Relaxed point defects in SrCa2CuZn2Si3 (Cmcm)

Each is one defect in a periodic cell, named by the atoms that it adds and removes. Nearby atoms may have rearranged, and its site needn't be the most stable one. Unless it was free, the lattice is the bulk crystal's, which may come from another functional.

One Sr vacancy (Ca12Cu6Si18Sr5Zn12), relaxed in LDA:
53
Lattice="-6.1248 3.5308 8.4751 -6.1248 -3.5308 -8.4751 0 -14.1232 -8.4751" pbc="T T T"
Cu -6.125 -15.292 -14.858
Ca -8.128 -14.114 -12.707
Ca -4.122 -14.114 -12.707
Cu -6.125 -12.949 -10.582
Si -8.156 -11.821 -10.58
Si -4.093 -11.821 -10.58
Si -6.125 -8.179 -10.587
Sr -6.125 -10.598 -8.461
Ca -8.111 -7.057 -8.475
Ca -4.139 -7.057 -8.475
Zn -8.124 -4.682 -6.47
Zn -4.125 -4.682 -6.47
Si -10.254 -12.899 -6.403
Si -1.995 -12.899 -6.403
Zn -10.189 -8.231 -6.372
Zn -2.061 -8.231 -6.372
Si -6.125 -13.019 -6.348
Zn -8.19 -11.777 -6.344
Zn -4.059 -11.777 -6.344
Si -8.145 -9.378 -6.349
Si -4.104 -9.378 -6.349
Cu -6.125 -8.243 -6.339
Si -6.125 -5.973 -6.348
Sr -6.125 -3.529 -4.275
Sr -6.125 -10.595 -4.2
Ca -8.127 -7.062 -4.238
Ca -4.122 -7.062 -4.238
Sr 0 -7.062 -4.238
Si -6.125 -8.15 -2.127
Zn -10.189 -5.892 -2.103
Cu -6.125 -5.88 -2.136
Zn -2.061 -5.892 -2.103
Si -8.145 -4.745 -2.127
Si -4.104 -4.745 -2.127
Zn -8.19 -2.346 -2.131
Zn -4.059 -2.346 -2.131
Si -10.254 -1.224 -2.072
Si -1.995 -1.224 -2.072
Si -6.125 -1.104 -2.127
Zn -8.124 -9.442 -2.005
Zn -4.125 -9.442 -2.005
Ca -8.111 -7.066 0
Ca -4.139 -7.066 0
Sr -6.125 -3.525 -0.014
Ca -8.132 0 0
Ca -4.117 0 0
Si -6.125 -5.944 2.112
Si -8.156 -2.302 2.105
Si -4.093 -2.302 2.105
Cu -6.125 -1.174 2.107
Ca -8.128 -0.009 4.232
Ca -4.122 -0.009 4.232
Cu -6.125 1.168 6.383

One Ca vacancy (Ca11Cu6Si18Sr6Zn12), relaxed in LDA:
53
Lattice="-6.1248 3.5308 8.4751 -6.1248 -3.5308 -8.4751 0 -14.1232 -8.4751" pbc="T T T"
Cu -6.137 -15.285 -14.808
Ca -8.126 -14.125 -12.711
Ca -4.112 -14.102 -12.714
Cu -6.123 -12.946 -10.629
Si -8.138 -11.811 -10.637
Si -4.094 -11.806 -10.587
Si -6.123 -8.177 -10.582
Sr -6.143 -10.643 -8.481
Ca -8.126 -7.065 -8.495
Ca -4.119 -7.048 -8.474
Si -2.015 -12.913 -6.376
Zn -8.183 -11.819 -6.389
Si -8.143 -9.381 -6.386
Si -4.113 -9.378 -6.375
Zn -10.193 -8.242 -6.389
Cu -6.126 -8.238 -6.384
Si -6.121 -5.957 -6.368
Zn -8.172 -4.708 -6.39
Zn -4.041 -4.683 -6.357
Si -6.117 -13.033 -6.319
Si -10.26 -12.887 -6.274
Zn -4.073 -11.777 -6.329
Zn -2.06 -8.233 -6.334
Sr -6.147 -10.576 -4.248
Sr -12.223 -7.062 -4.238
Ca -8.12 -7.062 -4.238
Ca -4.142 -7.062 -4.238
Sr -6.147 -3.547 -4.228
Si -10.26 -1.237 -2.201
Si -6.117 -1.09 -2.156
Zn -8.172 -9.416 -2.085
Zn -4.041 -9.44 -2.118
Si -6.121 -8.166 -2.107
Zn -10.193 -5.881 -2.087
Cu -6.126 -5.885 -2.091
Zn -2.06 -5.89 -2.141
Si -8.143 -4.742 -2.089
Si -4.113 -4.745 -2.1
Zn -8.183 -2.304 -2.086
Zn -4.073 -2.346 -2.146
Si -2.015 -1.21 -2.099
Ca -8.126 -7.059 0.02
Ca -4.119 -7.075 -0.001
Sr -6.143 -3.48 0.006
Sr -12.201 0 0
Ca -4.158 0 0
Si -6.123 -5.946 2.107
Si -4.094 -2.317 2.112
Si -8.138 -2.312 2.161
Cu -6.123 -1.177 2.154
Ca -8.126 0.002 4.236
Ca -4.112 -0.021 4.239
Cu -6.137 1.162 6.333

One Cu vacancy (Ca12Cu5Si18Sr6Zn12), relaxed in LDA:
53
Lattice="-6.1248 3.5308 8.4751 -6.1248 -3.5308 -8.4751 0 -14.1232 -8.4751" pbc="T T T"
Sr -6.125 -17.595 -16.899
Ca -8.123 -14.13 -12.727
Ca -4.126 -14.13 -12.727
Sr -6.125 -10.596 -12.706
Cu -6.125 -12.95 -10.609
Si -8.145 -11.808 -10.596
Si -4.104 -11.808 -10.596
Si -6.125 -8.166 -10.591
Ca -8.115 -14.127 -8.493
Ca -4.135 -14.127 -8.493
Sr -6.125 -10.586 -8.483
Ca -8.123 -7.061 -8.478
Ca -4.127 -7.061 -8.478
Si -6.125 -13.034 -6.361
Zn -8.159 -11.749 -6.356
Zn -4.09 -11.749 -6.356
Si -8.129 -9.364 -6.355
Si -4.12 -9.364 -6.355
Zn -10.201 -8.259 -6.357
Zn -2.049 -8.259 -6.357
Cu -6.125 -8.227 -6.355
Si -6.125 -5.959 -6.352
Zn -8.183 -4.724 -6.353
Zn -4.067 -4.724 -6.353
Si -10.13 -12.95 -6.349
Si -2.119 -12.95 -6.349
Sr -6.125 -3.482 -4.279
Sr -6.125 -10.586 -4.225
Ca -8.121 -7.064 -4.234
Ca -4.129 -7.064 -4.234
Zn -8.18 -9.412 -2.108
Zn -4.07 -9.412 -2.108
Si -6.125 -8.164 -2.097
Zn -10.19 -5.885 -2.116
Cu -6.125 -5.884 -2.133
Zn -2.059 -5.885 -2.116
Si -8.141 -4.747 -2.136
Si -4.108 -4.747 -2.136
Zn -8.185 -2.352 -2.134
Zn -4.064 -2.352 -2.134
Si -10.239 -1.209 -2.096
Si -2.01 -1.209 -2.096
Si -6.125 -1.106 -2.144
Ca -8.117 -7.071 0.016
Ca -4.132 -7.071 0.016
Sr -6.125 -3.542 -0.02
Si -6.125 -5.958 2.117
Si -8.126 -2.319 2.109
Si -4.124 -2.319 2.109
Cu -6.125 -1.179 2.116
Ca -8.108 -0.003 4.254
Ca -4.142 -0.003 4.254
Cu -6.125 1.179 6.381

One Zn vacancy (Ca12Cu6Si18Sr6Zn11), relaxed in LDA:
53
Lattice="-6.1248 3.5308 8.4751 -6.1248 -3.5308 -8.4751 0 -14.1232 -8.4751" pbc="T T T"
Cu -6.089 -15.289 -14.831
Ca -8.121 -14.123 -12.713
Sr -6.128 -10.591 -12.701
Cu -6.13 -12.949 -10.591
Si -8.152 -11.814 -10.588
Si -4.121 -11.805 -10.567
Si -6.133 -8.178 -10.575
Ca -4.103 -14.129 -8.511
Ca -4.13 -7.06 -8.477
Ca -8.121 -14.082 -8.435
Ca -10.216 -10.603 -8.444
Sr -6.207 -10.644 -8.401
Si -10.207 -12.901 -6.35
Si -1.984 -12.911 -6.367
Zn -4.043 -11.772 -6.355
Si -4.103 -9.378 -6.359
Zn -10.224 -8.219 -6.358
Cu -6.117 -8.231 -6.355
Zn -2.06 -8.248 -6.36
Si -6.132 -5.95 -6.362
Zn -8.169 -4.7 -6.361
Zn -4.06 -4.694 -6.353
Si -6.013 -13.096 -6.348
Si -8.162 -9.252 -6.348
Ca -10.222 -10.591 -4.269
Sr -6.191 -10.637 -4.302
Ca -4.129 -7.065 -4.239
Ca -8.137 -7.035 -4.207
Ca -10.222 -3.547 -4.198
Sr -6.124 -3.533 -4.227
Zn -8.183 -9.407 -2.132
Zn -4.081 -9.421 -2.148
Si -6.124 -8.169 -2.131
Zn -10.212 -5.89 -2.067
Cu -6.125 -5.891 -2.109
Zn -2.059 -5.884 -2.12
Si -4.11 -4.754 -2.12
Si -8.15 -4.748 -2.11
Zn -4.073 -2.353 -2.143
Zn -8.183 -2.342 -2.105
Si -10.238 -1.217 -2.143
Si -2.02 -1.214 -2.129
Si -6.131 -1.101 -2.124
Sr -6.107 -10.591 -0.02
Ca -8.119 -7.063 -0.004
Sr -6.127 -3.526 -0.01
Ca -2.009 -3.515 -0.029
Si -6.136 -5.943 2.116
Si -8.152 -2.336 2.116
Si -4.097 -2.286 2.114
Cu -6.136 -1.205 2.12
Ca -8.116 0.028 4.203
Cu -6.129 1.167 6.341

One Si vacancy (Ca12Cu6Si17Sr6Zn12), relaxed in LDA:
53
Lattice="-6.1248 3.5308 8.4751 -6.1248 -3.5308 -8.4751 0 -14.1232 -8.4751" pbc="T T T"
Cu -6.146 -15.303 -14.836
Ca -4.189 -14.164 -12.689
Ca -8.118 -14.127 -12.698
Sr -6.124 -10.594 -12.699
Cu -6.13 -12.949 -10.576
Si -4.111 -11.806 -10.621
Si -6.129 -8.168 -10.554
Si -8.148 -11.803 -10.544
Ca -4.122 -14.115 -8.49
Sr -6.128 -10.578 -8.444
Si -6.108 -13.026 -6.356
Si -10.269 -12.91 -6.359
Si -2.017 -12.905 -6.366
Zn -8.193 -11.87 -6.361
Zn -4.058 -11.795 -6.353
Si -4.058 -9.422 -6.354
Zn -10.136 -8.271 -6.358
Zn -2.035 -8.239 -6.352
Cu -5.925 -8.132 -6.358
Si -6.158 -5.905 -6.36
Zn -8.19 -4.674 -6.36
Zn -4.066 -4.715 -6.357
Sr -6.143 -10.572 -4.287
Ca -8.116 -6.989 -4.222
Ca -4.104 -7.044 -4.213
Ca -2.001 -3.556 -4.21
Sr -6.126 -3.531 -4.211
Zn -8.19 -9.406 -2.17
Zn -4.077 -9.417 -2.155
Si -6.138 -8.171 -2.175
Si -2.027 -1.202 -2.18
Zn -10.198 -5.878 -2.101
Cu -6.127 -5.887 -2.111
Zn -2.053 -5.883 -2.071
Si -4.101 -4.751 -2.056
Si -8.146 -4.742 -2.101
Zn -8.186 -2.35 -2.116
Zn -4.074 -2.351 -2.104
Si -10.239 -1.213 -2.15
Si -6.13 -1.111 -2.103
Sr -6.134 -10.587 -0.036
Ca -8.12 -7.069 -0.012
Ca -4.187 -7.111 -0.03
Ca -10.235 -3.514 -0.022
Sr -6.123 -3.531 0.009
Ca -1.982 -3.458 -0.025
Ca -8.134 -0.021 -0.022
Si -6.098 -5.968 2.121
Si -8.142 -2.316 2.131
Si -4.081 -2.321 2.121
Cu -6.115 -1.187 2.125
Ca -4.125 -0.002 4.255
Cu -6.133 1.18 6.329
